Relaxed surfaces of Au2Pt11Ba23O36 (Pm)

Miller indices refer to the conventional cell with roughly a = 7.9 Å, b = 12.2 Å, c = 13.3 Å, beta = 90.0°. A slab's termination, or an adsorbate's site, needn't be the most stable one. Unless it was free, the lattice is the bulk crystal's, which may come from another functional.

A (001) slab (2 Au, 23 Ba, 36 O and 11 Pt atoms), relaxed in r2SCAN with the first 24 atoms held:
72
Lattice="7.9052 0 0 0 12.1134 0 0 0 26.6626" pbc="T T F"
Ba 0.007 0 11.891
Ba 3.961 0 11.904
Ba 0.005 4.062 11.922
Ba 3.979 4.064 11.904
Ba 3.979 8.049 11.904
Ba 0.005 8.051 11.922
O 2.065 2.019 12.036
O 6.017 2.044 12.032
O 2.065 10.095 12.036
O 6.017 10.07 12.032
O 2.065 6.057 12.125
O 6.011 6.057 12.088
O 0.123 0 14.556
O 4.028 0 14.551
Ba 1.969 2.094 14.649
O 0.098 4.144 14.605
O 4.049 4.133 14.599
O 0.098 7.97 14.605
O 4.049 7.98 14.599
Ba 1.969 10.02 14.649
Ba 5.871 2.066 14.657
Ba 2.068 6.057 14.703
Ba 5.871 10.048 14.657
Ba 6.022 6.057 14.777
O 2.082 2.028 7.904
O 6.034 2.014 7.9
O 6.041 6.057 7.933
O 2.082 10.085 7.904
O 6.034 10.099 7.9
Ba 3.947 0 8.005
Ba 7.897 0 7.989
Ba 3.943 4.032 8.007
Ba 7.901 4.031 8.013
O 2.086 6.057 7.959
Ba 3.943 8.081 8.007
Ba 7.901 8.082 8.013
O 1.821 0 9.872
O 5.784 0 9.902
O 1.825 4.039 9.908
O 5.783 4.04 9.875
O 1.825 8.074 9.908
O 5.783 8.074 9.875
Pt 2.093 2.02 9.965
Pt 6.048 2.023 9.959
Pt 2.093 6.057 10.012
Pt 6.046 6.057 9.985
Pt 2.093 10.093 9.965
Pt 6.048 10.09 9.959
O 3.761 2.03 16.545
O 7.703 2.04 16.473
O 3.761 10.083 16.545
O 7.703 10.073 16.473
Au 0.189 0 16.62
Pt 4.051 0 16.634
Pt 0.091 4.025 16.726
Pt 4.186 4.024 16.717
Pt 0.091 8.088 16.726
Pt 4.186 8.09 16.717
O 0.164 6.057 17.166
O 4.3 6.057 17.154
Au 2.22 6.057 17.721
O 0.288 0 18.635
Ba 6.043 1.964 18.641
Ba 6.043 10.15 18.641
O 4.036 0 18.676
Ba 2.159 2.222 18.69
O 4.33 3.818 18.724
O 7.889 3.789 18.726
O 4.33 8.296 18.724
O 7.889 8.324 18.726
Ba 2.159 9.891 18.69
Ba 6.153 6.057 18.953

A (001) slab (2 Au, 23 Ba, 36 O and 11 Pt atoms), relaxed in r2SCAN with the first 25 atoms held:
72
Lattice="7.9052 0 0 0 12.1134 0 0 0 26.7295" pbc="T T F"
O 0.117 6.057 10.434
Au 2.132 6.057 11.117
Ba 2.08 2.14 11.949
Ba 2.08 9.973 11.949
O 0.214 0 12.019
O 4.003 0 12.049
Ba 5.988 1.982 11.951
Ba 5.988 10.132 11.951
O 7.88 3.843 12.086
O 4.211 3.864 12.083
Ba 6.074 6.057 12.112
O 4.211 8.249 12.083
O 7.88 8.27 12.086
O 2.124 2.035 14.607
O 6.083 1.992 14.605
O 2.124 10.078 14.607
O 6.083 10.122 14.605
Ba 0.088 0 14.714
Ba 4.023 0 14.723
Ba 0.113 4.073 14.686
Ba 3.974 4.096 14.672
O 2.104 6.057 14.734
O 6.074 6.057 14.673
Ba 0.113 8.04 14.686
Ba 3.974 8.018 14.672
O 0.171 0 7.888
O 4.055 0 7.896
Ba 1.916 2.104 7.975
Ba 5.816 2.073 7.97
O 0.148 4.193 7.969
O 4.074 4.154 7.959
Ba 2.119 6.057 8.045
O 0.148 7.92 7.969
O 4.074 7.96 7.959
Ba 1.916 10.009 7.975
Ba 5.816 10.041 7.97
Ba 6.075 6.057 8.165
O 7.697 2.082 9.728
O 7.697 10.032 9.728
O 3.786 2.03 9.762
O 3.786 10.084 9.762
Au 0.17 0 9.949
Pt 4.03 0 9.957
Pt 0.076 4.035 10.049
Pt 4.13 4.023 10.041
Pt 0.076 8.078 10.049
Pt 4.13 8.09 10.041
O 4.17 6.057 10.414
O 1.897 0 16.682
Pt 2.156 2.024 16.686
Pt 6.109 2.029 16.673
O 5.803 4.04 16.708
Pt 6.096 6.057 16.715
O 5.803 8.073 16.708
Pt 2.156 10.09 16.686
Pt 6.109 10.085 16.673
O 5.884 0 16.755
O 1.879 4.037 16.788
Pt 2.139 6.057 16.764
O 1.879 8.076 16.788
Ba 0.077 0 18.621
Ba 4.039 0 18.63
O 2.151 1.994 18.735
O 6.101 2.034 18.732
Ba 0.051 4.044 18.66
Ba 4.01 4.042 18.652
Ba 0.051 8.069 18.66
Ba 4.01 8.071 18.652
O 2.151 10.12 18.735
O 6.101 10.079 18.732
O 2.137 6.057 18.836
O 6.088 6.057 18.772

A (110) slab (4 Au, 46 Ba, 72 O and 22 Pt atoms), relaxed in r2SCAN with the first 54 atoms held:
144
Lattice="13.3554 0 0 0.0312 14.4646 0 0 0 29.3429" pbc="T T F"
Ba 11.395 3.618 12.271
O 4.648 3.738 12.348
O 8.782 3.739 12.32
Ba 1.991 3.632 12.377
Pt 6.718 3.756 12.357
O 2.098 6.475 12.817
Ba 4.772 6.48 12.825
Ba 8.657 6.467 12.805
Pt 0.024 6.502 12.859
O 11.305 6.497 12.852
O 0.499 13.747 12.878
O 6.761 1.928 13.24
Ba 11.418 9.234 13.267
Ba 2.008 9.22 13.397
O 8.794 9.301 13.409
O 4.662 9.274 13.462
Pt 6.72 9.311 13.454
O 13.235 4.67 13.761
Ba 8.691 12.027 13.892
Ba 4.751 12.074 13.945
O 11.375 12.14 13.916
O 2.15 11.812 13.963
Pt 0.118 12.03 13.955
O 6.779 7.489 14.372
O 4.775 0.359 14.528
O 8.871 0.358 14.526
Ba 11.449 0.354 14.52
Au 1.159 0.382 14.564
Pt 6.788 0.375 14.553
O 13.229 10.228 14.823
Ba 4.721 3.023 15.023
Ba 8.657 3.073 15.041
O 11.353 3.048 15.128
Pt 0.096 3.176 15.131
O 2.133 3.352 15.103
O 6.792 13.012 15.446
Ba 11.418 5.775 15.524
Ba 2.008 5.9 15.564
O 4.662 5.938 15.639
O 8.794 5.878 15.643
Pt 6.72 5.916 15.67
Ba 4.778 8.65 16.15
Ba 8.66 8.626 16.114
Au 0.032 8.704 16.234
O 11.326 8.684 16.202
O 0.479 1.492 16.265
O 2.084 8.724 16.265
O 6.68 4.079 16.539
Ba 11.426 11.445 16.603
O 8.814 11.441 16.733
Ba 2.022 11.537 16.658
O 4.679 11.467 16.743
Pt 6.749 11.469 16.764
O 13.229 6.799 17.06
Au 13.196 8.026 7.437
Pt 7.218 11.179 7.787
O 5.384 11.28 7.92
Ba 11.821 10.979 7.997
O 9.101 11.138 8.003
Pt 0.117 13.857 8.404
Ba 4.739 13.671 8.493
O 11.506 13.683 8.542
O 2.04 13.888 8.521
Ba 8.8 13.731 8.572
Ba 11.467 1.863 9.03
Ba 1.997 1.968 9.004
Pt 6.726 2.045 8.958
O 4.734 1.938 9.06
O 8.744 1.942 9.083
O 6.736 8.806 9.313
Ba 4.7 4.535 9.545
Ba 8.698 4.531 9.476
Au 0.033 4.75 9.527
O 11.325 4.589 9.608
O 2.088 4.667 9.643
O 0.04 11.583 9.856
Ba 11.349 7.206 9.984
Ba 2.05 7.299 9.966
Pt 6.717 7.161 10.225
O 6.747 14.274 10.179
O 8.758 7.129 10.266
O 4.676 7.157 10.259
Ba 4.779 9.971 10.364
Ba 8.673 9.922 10.516
O 13.314 2.556 10.646
O 11.364 9.92 10.578
Pt 0.07 9.873 10.754
O 2.099 9.861 10.854
O 6.706 5.272 11.071
Ba 2.043 12.645 11.084
O 4.705 12.692 11.124
Pt 6.75 12.644 11.236
O 8.821 12.702 11.209
Ba 11.527 12.722 11.262
O 2.116 1.038 11.432
O 13.349 7.974 11.528
Pt 0.078 0.905 11.664
O 11.334 0.916 11.732
Ba 8.614 0.98 11.718
Ba 4.737 0.946 11.781
O 6.675 10.799 12.147
Ba 4.706 14.23 17.17
Ba 8.702 14.218 17.23
O 11.381 14.263 17.186
Pt 0.119 14.232 17.31
O 2.151 14.14 17.529
Ba 11.49 2.582 17.834
Ba 2.078 2.632 17.898
O 8.807 2.542 18.01
Pt 6.738 2.599 18.017
O 6.725 9.884 17.968
O 4.691 2.549 18.061
O 2.085 5.384 18.238
Ba 4.757 5.334 18.3
Ba 8.711 5.315 18.309
O 11.355 5.267 18.292
Pt 0.048 5.266 18.377
O 13.315 12.557 18.376
O 8.758 8.036 18.737
Pt 6.728 7.993 18.781
O 4.696 8.054 18.765
Ba 11.38 7.954 18.941
Ba 2.078 8.012 18.993
Pt 0.035 10.685 19.241
O 11.361 10.723 19.212
O 2.072 10.755 19.245
O 6.74 1.245 19.473
O 0.108 3.64 19.484
Ba 4.775 10.822 19.469
Ba 8.711 10.773 19.469
O 6.729 6.242 19.576
O 4.7 13.713 19.865
Pt 6.754 13.692 19.911
O 8.812 13.729 19.866
Ba 11.484 13.467 19.97
O 0.034 8.967 20.073
Ba 1.982 13.432 20.051
O 2.067 1.687 20.345
O 11.379 1.699 20.269
Pt 0.048 1.809 20.327
Ba 4.483 1.661 20.622
Ba 8.982 1.719 20.593
O 6.754 11.886 20.571
O 0.015 0.12 21.188
